Relaxed structures: I4/mmm Y2BiO2(001) on Imma Zn2SnO4(001) [spinel (100)]

5 cells of Y2BiO2(001) on 2 of Zn2SnO4(001), with [120] along [110]; the film is strained by +2.3% and −1.8% in the plane and +0.0% along its normal. The learned potential PET-MAD placed the film on the substrate, for up to three pairs of terminations. DFT then relaxed up to 6 Å on each side of the interface, with the rest of the substrate held and the rest of the film rigid, and the same atoms of each slab alone.

The interface (10 Bi, 116 O, 24 Sn, 20 Y and 48 Zn atoms), relaxed in r2SCAN+rVV10:
218
Lattice="5.9844 6.236 0 -5.9844 6.236 0 0 0 51.2" pbc="T T F"
Zn -3.006 4.676 6.732
Zn 2.978 4.676 6.732
O -0.004 0.123 6.981
O -0.002 2.992 6.982
O -0.004 6.359 6.981
O -0.002 9.228 6.982
Zn -1.316 1.558 7.117
Zn 1.309 1.557 7.124
Zn -1.316 7.794 7.117
Zn 1.309 7.793 7.124
O -2.995 6.438 7.171
O 2.989 6.438 7.171
O -2.995 9.149 7.169
O 2.989 9.149 7.169
Zn -0.003 4.676 7.847
Zn -0.003 10.912 7.847
O -4.354 4.675 9.207
O -1.631 4.677 9.21
O 1.63 4.675 9.207
O 4.353 4.677 9.21
Sn -2.993 6.254 9.281
Sn 2.992 6.254 9.281
O -4.377 7.794 9.283
O -1.608 7.794 9.284
O 1.607 7.794 9.283
O 4.376 7.794 9.284
Sn -2.992 9.334 9.28
Sn 2.992 9.334 9.28
Zn 0.001 1.558 10.481
Zn 0.001 7.794 10.481
O -2.993 3.232 11.313
O 2.992 3.232 11.313
O -2.993 6.123 11.313
O 2.992 6.123 11.313
Zn -4.488 4.677 11.408
Zn -1.496 4.677 11.408
Zn 1.496 4.677 11.408
Zn 4.488 4.677 11.408
O 0 3.224 11.535
O 0 6.13 11.535
O 0 9.46 11.535
O 0 12.366 11.535
Zn -2.992 7.795 12.351
Zn 2.992 7.795 12.351
Sn 0 0 13.573
O -1.399 1.559 13.578
O 1.399 1.559 13.578
Sn 0 3.118 13.573
O -1.399 4.677 13.567
O 1.399 4.677 13.567
Sn 0 6.236 13.573
O -1.399 7.795 13.578
O 1.399 7.795 13.578
Sn 0 9.354 13.573
O -1.399 10.913 13.567
O 1.399 10.913 13.567
Zn -2.992 4.677 14.794
Zn 2.992 4.677 14.794
O 0 0.106 15.611
O 0 3.013 15.611
O 0 6.341 15.611
O 0 9.248 15.611
Zn -1.496 1.559 15.738
Zn 1.496 1.559 15.738
Zn -1.496 7.795 15.738
Zn 1.496 7.795 15.738
O -2.992 6.341 15.864
O 2.992 6.341 15.864
O -2.992 9.248 15.864
O 2.992 9.248 15.864
Zn 0 4.677 16.68
Zn 0 10.913 16.68
Sn -2.992 3.118 17.902
Sn 2.992 3.118 17.902
O -4.391 4.677 17.908
O -1.593 4.677 17.908
O 1.593 4.677 17.908
O 4.391 4.677 17.908
Sn -2.992 6.236 17.902
Sn 2.992 6.236 17.902
O -4.391 7.795 17.897
O -1.593 7.795 17.897
O 1.593 7.795 17.897
O 4.391 7.795 17.897
Zn 0 1.559 19.124
Zn 0 7.795 19.124
O -2.992 3.224 19.94
O 2.992 3.224 19.94
O -2.992 6.13 19.94
O 2.992 6.13 19.94
Zn -4.488 4.677 20.067
Zn -1.496 4.677 20.067
Zn 1.496 4.677 20.067
Zn 4.488 4.677 20.067
O 0 3.224 20.194
O 0 6.13 20.194
O 0 9.46 20.194
O 0 12.366 20.194
Zn -2.992 7.795 21.01
Zn 2.992 7.795 21.01
Sn 0 0 22.232
O -1.399 1.559 22.238
O 1.399 1.559 22.238
Sn 0 3.118 22.232
O -1.399 4.677 22.226
O 1.399 4.677 22.226
Sn 0 6.236 22.232
O -1.399 7.795 22.238
O 1.399 7.795 22.238
Sn 0 9.354 22.232
O -1.399 10.913 22.226
O 1.399 10.913 22.226
Zn -2.992 4.677 23.454
Zn 2.992 4.677 23.454
O 0 0.106 24.27
O 0 3.013 24.27
O 0 6.341 24.27
O 0 9.248 24.27
Zn -1.496 1.559 24.397
Zn 1.496 1.559 24.397
Zn -1.496 7.795 24.397
Zn 1.496 7.795 24.397
O -2.992 6.341 24.524
O 2.992 6.341 24.524
O -2.992 9.248 24.524
O 2.992 9.248 24.524
Zn 0 4.677 25.34
Zn 0 10.913 25.34
Sn -2.981 3.136 26.546
O -1.594 7.802 26.523
O 1.643 7.795 26.535
O 1.607 4.648 26.586
O -4.392 4.714 26.555
O -1.59 4.68 26.59
O 4.407 4.658 26.621
Sn 3.02 6.214 26.551
Sn -2.97 6.251 26.558
O -4.396 7.793 26.595
O 4.396 7.803 26.614
Sn -2.983 9.341 26.569
Zn 0.019 7.821 27.607
Zn 0.006 1.592 27.827
O -3.07 3.304 28.595
Zn -4.583 4.856 28.578
O -0.006 6.1 28.586
O 2.984 6.083 28.596
O -3.017 6.154 28.638
Zn 1.515 4.543 28.685
O -2.979 9.359 28.666
O 0.04 9.535 28.685
Zn 4.401 4.643 28.839
Zn -1.566 4.664 28.769
O -0.034 3.237 28.989
O 5.927 6.196 29.048
Zn 3.026 7.815 29.516
Zn -2.979 7.738 29.922
Sn 0.179 6.279 30.526
Sn 0.211 9.294 30.637
O 1.524 7.728 30.84
O 1.531 4.869 30.922
Sn -0.019 3.209 31.05
O -1.102 7.781 30.978
O 4.192 7.988 31.04
O -1.254 4.916 31.059
Sn 5.625 6.391 31.07
O -1.27 10.694 31.057
O -3.573 7.385 31.717
O 1.417 10.255 31.848
Y -1.835 6.678 33.02
Y 3.109 9.131 33.002
Y 2.158 5.296 33.095
Y 1.02 1.558 33.388
Y -0.21 10.452 33.449
O 0.223 5.96 33.904
O 2.632 7.225 34.043
O -2.222 4.746 34.076
O -0.958 8.49 34.117
O -0.978 2.285 34.183
O 1.542 3.527 34.239
O 3.878 4.82 34.336
O -5.646 6.009 34.505
O 1.502 9.653 34.519
O -3.251 7.227 34.583
Y -0.384 4.161 35.182
Y 0.809 7.729 35.251
Y 4.404 6.734 35.378
Y -2.663 9.161 35.463
Y -3.823 5.302 35.551
Bi 0.896 1.633 37.615
Bi -2.695 2.88 37.615
Bi 2.093 5.374 37.615
Bi -1.498 6.621 37.615
Bi -0.301 10.363 37.615
Y -0.309 4.13 39.82
Y -3.9 5.377 39.82
Y 4.479 6.625 39.82
Y 0.888 7.872 39.82
Y -2.703 9.119 39.82
O -0.905 2.261 40.877
O 1.488 3.507 40.937
O -2.102 4.754 40.937
O 3.883 4.755 40.877
O -5.693 6.001 40.937
O 0.292 6.002 40.877
O -3.298 7.249 40.877
O 2.685 7.249 40.937
O -0.905 8.496 40.937
O 1.489 9.744 40.877
Y 0.889 1.636 42.02
Y -2.702 2.883 42.02
Y 2.085 5.378 42.02
Y -1.505 6.625 42.02
Y -0.308 10.367 42.02
Bi -0.315 4.135 44.485
Bi -3.906 5.382 44.485
Bi 4.473 6.629 44.485
Bi 0.882 7.877 44.485
Bi -2.709 9.124 44.485

The strained slab of I4/mmm Y2BiO2(001) alone (10 Bi, 20 O and 20 Y atoms), relaxed in r2SCAN+rVV10:
50
Lattice="5.9844 6.236 0 -5.9844 6.236 0 0 0 25.6" pbc="T T F"
Y 1.131 3.618 7.239
Y -2.46 4.866 7.24
Y 2.328 7.36 7.24
Y -1.264 8.607 7.239
Y -0.066 12.349 7.24
O 0.533 1.747 8.169
O -0.665 4.242 8.239
O -4.255 5.489 8.24
O 1.73 5.489 8.168
O -1.861 6.736 8.168
O 4.123 6.736 8.24
O 0.532 7.983 8.239
O -3.058 9.231 8.24
O 2.927 9.23 8.169
O -0.665 10.477 8.168
Y -1.262 2.371 9.422
Y 3.525 4.865 9.422
Y -0.066 6.112 9.421
Y -3.657 7.36 9.422
Y 1.131 9.854 9.422
Bi 1.131 3.615 11.488
Bi -2.459 4.862 11.488
Bi 2.328 7.357 11.488
Bi -1.262 8.604 11.488
Bi -0.065 12.345 11.488
Y -1.27 2.371 13.693
Y 3.517 4.866 13.693
Y -0.073 6.113 13.693
Y -3.664 7.36 13.693
Y 1.124 9.854 13.693
O -0.669 4.243 14.749
O -4.26 5.49 14.749
O 4.118 6.737 14.749
O 0.528 7.985 14.749
O -3.063 9.232 14.749
O 0.527 1.748 14.81
O 1.724 5.49 14.81
O -1.867 6.737 14.81
O 2.921 9.231 14.81
O -0.67 10.478 14.81
Y 1.124 3.619 15.893
Y -2.467 4.866 15.893
Y 2.321 7.36 15.893
Y -1.27 8.608 15.893
Y -0.073 12.349 15.893
Bi -1.276 2.376 18.358
Bi 3.511 4.87 18.358
Bi -0.08 6.118 18.358
Bi -3.67 7.365 18.358
Bi 1.117 9.859 18.358

The interface (10 Bi, 116 O, 24 Sn, 20 Y and 48 Zn atoms), relaxed in r2SCAN+rVV10:
218
Lattice="5.9844 6.236 0 -5.9844 6.236 0 0 0 50.4" pbc="T T F"
O -1.34 4.676 6.539
O 1.336 4.676 6.542
O -1.34 10.912 6.539
O 1.336 10.912 6.542
O -1.321 1.557 6.604
O 1.316 1.557 6.605
O -1.321 7.793 6.604
O 1.316 7.793 6.605
Sn -0.002 3.121 6.751
Sn -0.002 6.23 6.751
Sn -0.002 9.357 6.751
Sn -0.001 12.466 6.751
Zn -2.993 4.674 7.719
Zn 2.992 4.674 7.719
Zn -1.53 7.794 8.746
Zn 4.455 7.794 8.746
O -0.005 0.104 8.758
O -0.004 3.012 8.758
O -0.005 6.34 8.758
Zn -4.465 7.793 8.751
Zn 1.52 7.793 8.751
O -0.004 9.248 8.758
O -2.996 6.318 8.872
O 2.989 6.318 8.872
O -2.996 9.268 8.873
O 2.988 9.268 8.873
Zn 0 4.676 9.784
Zn -0.001 10.912 9.784
Sn -2.992 3.117 10.923
Sn -2.993 6.235 10.923
Sn 2.992 6.235 10.923
O -4.384 7.794 10.918
O -1.602 7.793 10.919
O 1.601 7.794 10.918
O 4.383 7.793 10.919
Sn -2.992 9.353 10.923
O -4.382 4.675 10.964
O -1.604 4.677 10.964
O 1.602 4.675 10.964
O 4.38 4.677 10.964
Zn 0 1.559 12.147
Zn 0 7.795 12.147
O -2.992 3.224 12.963
O 2.992 3.224 12.963
O -2.992 6.13 12.963
O 2.992 6.13 12.963
Zn -4.488 4.677 13.09
Zn -1.496 4.677 13.09
Zn 1.496 4.677 13.09
Zn 4.488 4.677 13.09
O 0 3.224 13.217
O 0 6.13 13.217
O 0 9.46 13.217
O 0 12.366 13.217
Zn -2.992 7.795 14.033
Zn 2.992 7.795 14.033
O -1.399 4.677 15.249
O 1.399 4.677 15.249
O -1.399 10.913 15.249
O 1.399 10.913 15.249
Sn 0 0 15.255
O -1.399 1.559 15.261
O 1.399 1.559 15.261
Sn 0 3.118 15.255
Sn 0 6.236 15.255
O -1.399 7.795 15.261
O 1.399 7.795 15.261
Sn 0 9.354 15.255
Zn -2.992 4.677 16.477
Zn 2.992 4.677 16.477
O 0 0.106 17.293
O 0 3.013 17.293
O 0 6.341 17.293
O 0 9.248 17.293
Zn -1.496 1.559 17.42
Zn 1.496 1.559 17.42
Zn -1.496 7.795 17.42
Zn 1.496 7.795 17.42
O -2.992 6.341 17.547
O 2.992 6.341 17.547
O -2.992 9.248 17.547
O 2.992 9.248 17.547
Zn 0 4.677 18.363
Zn 0 10.913 18.363
Sn -2.992 3.118 19.585
Sn 2.992 3.118 19.585
O -4.391 4.677 19.591
O -1.593 4.677 19.591
O 1.593 4.677 19.591
O 4.391 4.677 19.591
Sn -2.992 6.236 19.585
Sn 2.992 6.236 19.585
O -4.391 7.795 19.579
O -1.593 7.795 19.579
O 1.593 7.795 19.579
O 4.391 7.795 19.579
Zn 0 1.559 20.807
Zn 0 7.795 20.807
O -2.992 3.224 21.623
O 2.992 3.224 21.623
O -2.992 6.13 21.623
O 2.992 6.13 21.623
Zn -4.488 4.677 21.75
Zn -1.496 4.677 21.75
Zn 1.496 4.677 21.75
Zn 4.488 4.677 21.75
O 0 3.224 21.877
O 0 6.13 21.877
O 0 9.46 21.877
O 0 12.366 21.877
Zn -2.992 7.795 22.693
Zn 2.992 7.795 22.693
Sn 0 0 23.915
O -1.399 1.559 23.92
O 1.399 1.559 23.92
Sn 0 3.118 23.915
O -1.399 4.677 23.909
O 1.399 4.677 23.909
Sn 0 6.236 23.915
O -1.399 7.795 23.92
O 1.399 7.795 23.92
Sn 0 9.354 23.915
O -1.399 10.913 23.909
O 1.399 10.913 23.909
Zn -2.992 4.677 25.137
Zn 2.992 4.677 25.137
O 0.009 0.105 25.964
O 0.013 3.001 25.958
O 0 6.373 25.956
Zn -4.482 7.793 26.036
Zn 4.484 7.785 26.05
O 0.001 9.239 25.961
Zn -1.507 7.808 26.078
Zn 1.534 7.83 26.06
O -3.005 6.343 26.217
O 2.986 6.338 26.221
O -3.033 9.25 26.247
O 3.055 9.281 26.255
Zn 0.018 4.69 26.933
Zn -0.009 10.9 26.988
O 4.364 4.657 28.229
Sn -3.042 6.21 28.232
O 4.44 7.755 28.237
O 1.664 7.859 28.214
Sn -2.867 3.127 28.299
Sn 2.918 3.125 28.277
O -4.368 4.61 28.265
O -1.508 4.742 28.288
O 1.528 4.732 28.292
Sn 2.995 6.255 28.258
O -4.42 7.743 28.328
O -1.648 7.807 28.271
Zn 0.057 8.02 29.323
Zn 0 1.163 29.502
Zn -0.967 5.623 30.045
Zn 1.433 4.925 30.34
O -2.836 6.094 30.335
O 3.079 6.084 30.349
Zn 1.311 10.531 30.3
Zn -1.498 10.876 30.298
O 2.811 3.331 30.351
O 2.909 9.417 30.429
O 0.122 11.987 30.518
O -0.263 9.376 30.667
O 0.434 6.734 30.768
Zn -1.234 2.519 30.958
Zn -3.831 7.682 31.096
O -0.316 4.239 31.218
Y 2.256 7.342 32.298
Y -2.353 4.875 32.593
Y -1.209 8.611 32.554
Y -0.019 0.054 32.669
Y 1.044 3.499 32.891
O 2.907 9.229 33.441
O 1.716 5.497 33.507
O -0.647 10.533 33.529
O -1.775 6.726 33.597
O 4.032 6.77 33.592
O 0.574 8.011 33.627
O -4.185 5.494 33.664
O -2.989 9.227 33.779
O 0.481 1.735 34.007
O -0.734 4.233 33.958
Y 3.541 4.916 34.722
Y 1.147 9.871 34.692
Y 0.001 6.164 34.79
Y -3.555 7.324 34.828
Y -1.439 2.339 34.858
Bi 1.125 3.622 37.026
Bi -2.466 4.869 37.026
Bi 2.322 7.363 37.026
Bi -1.269 8.611 37.026
Bi -0.072 12.352 37.026
Y -1.277 2.378 39.231
Y 3.511 4.872 39.231
Y -0.08 6.119 39.231
Y -3.671 7.367 39.231
Y 1.117 9.861 39.231
O 0.52 1.755 40.348
O -0.676 4.25 40.288
O -4.266 5.497 40.288
O 1.717 5.496 40.348
O -1.874 6.744 40.348
O 4.112 6.744 40.288
O 0.521 7.991 40.288
O -3.07 9.239 40.288
O 2.914 9.238 40.348
O -0.677 10.485 40.348
Y 1.117 3.626 41.431
Y -2.473 4.873 41.431
Y 2.314 7.367 41.431
Y -1.276 8.614 41.431
Y -0.08 12.356 41.431
Bi -1.283 2.383 43.896
Bi 3.505 4.877 43.896
Bi -0.086 6.124 43.896
Bi -3.677 7.372 43.896
Bi 1.111 9.866 43.896
